Relaxed structures from a DFT study of gaseous TaBr5; name: tantalum pentabromide

They can include metastable forms and fragments. An ion may have rearranged or come apart. Learned potentials proposed many of the starting structures.

The cation of TaBr5 (5 Br and 1 Ta atoms, charge +1, doublet), relaxed in ωB97X-D3(BJ):
6
pbc="F F F"
Ta 0.011 0.155 0.158
Br -1.394 -0.938 -1.655
Br 1.055 -1.922 -0.881
Br 1.145 1.935 -0.842
Br -1.977 1.089 1.047
Br 1.16 -0.32 2.172

The anion of TaBr5 (5 Br and 1 Ta atoms, charge -1, doublet), relaxed in ωB97X-D3(BJ):
6
pbc="F F F"
Ta -0.027 -0.022 -0.013
Br -1.723 -1.278 -1.286
Br 1.807 -1.487 -0.991
Br 1.089 1.978 -0.947
Br -1.844 1.46 0.972
Br 0.698 -0.651 2.264
